Relaxed structures: Fm-3m PbTe(100) on I4/mmm Ca4P2O(001)

1 cell of PbTe(100) on 1 of Ca4P2O(001), with [01-1] along [010]; the film is strained by −2.6% and −2.6% in the plane and +0.3% along its normal. The learned potential PET-MAD placed the film on the substrate, for up to three pairs of terminations. DFT then relaxed up to 6 Å on each side of the interface, with the rest of the substrate held and the rest of the film rigid, and the same atoms of each slab alone.

The interface (12 Ca, 3 O, 6 P, 7 Pb and 7 Te atoms), relaxed in r2SCAN+rVV10:
35
Lattice="4.4829 0 0 0 4.4829 0 0 0 56" pbc="T T F"
Ca 0.003 0.005 6.729
P 2.236 2.239 7.178
Ca 4.48 2.241 9.242
Ca 2.239 4.482 9.239
O 4.482 4.481 9.198
P 2.241 2.241 11.299
Ca 0 0 11.858
Ca 2.241 2.241 14.161
P 0 0 14.721
Ca 2.241 0 16.762
Ca 0 2.241 16.762
O 2.241 2.241 16.762
P 0 0 18.803
Ca 2.241 2.241 19.362
Ca 0 0 21.666
P 2.241 2.241 22.225
O 4.482 4.482 24.242
Ca 4.482 2.241 24.253
Ca 2.241 4.482 24.253
P 2.24 2.24 26.313
Ca 4.481 4.482 26.792
Pb 2.236 2.238 29.39
Te 4.475 4.478 29.792
Te 2.226 2.232 32.903
Pb 4.467 4.472 33.044
Pb 2.226 2.232 36.194
Te 4.468 4.473 36.194
Te 2.226 2.232 39.458
Pb 4.468 4.473 39.458
Pb 2.226 2.232 42.721
Te 4.468 4.473 42.721
Te 2.222 2.231 45.984
Pb 4.465 4.476 46.119
Pb 2.23 2.233 49.079
Te 4.471 4.47 49.279

The strained slab of Fm-3m PbTe(100) alone (7 Pb and 7 Te atoms), relaxed in r2SCAN+rVV10:
14
Lattice="4.4829 0 0 0 4.4829 0 0 0 33.6" pbc="T T F"
Te 4.451 4.463 6.987
Pb 2.21 2.223 7.218
Pb 4.452 4.464 10.141
Te 2.211 2.223 10.285
Pb 2.212 2.22 13.533
Te 4.453 4.462 13.533
Te 2.212 2.22 16.796
Pb 4.453 4.462 16.796
Pb 2.212 2.22 20.059
Te 4.453 4.462 20.059
Te 2.207 2.22 23.323
Pb 4.45 4.464 23.458
Pb 2.215 2.222 26.418
Te 4.457 4.459 26.617
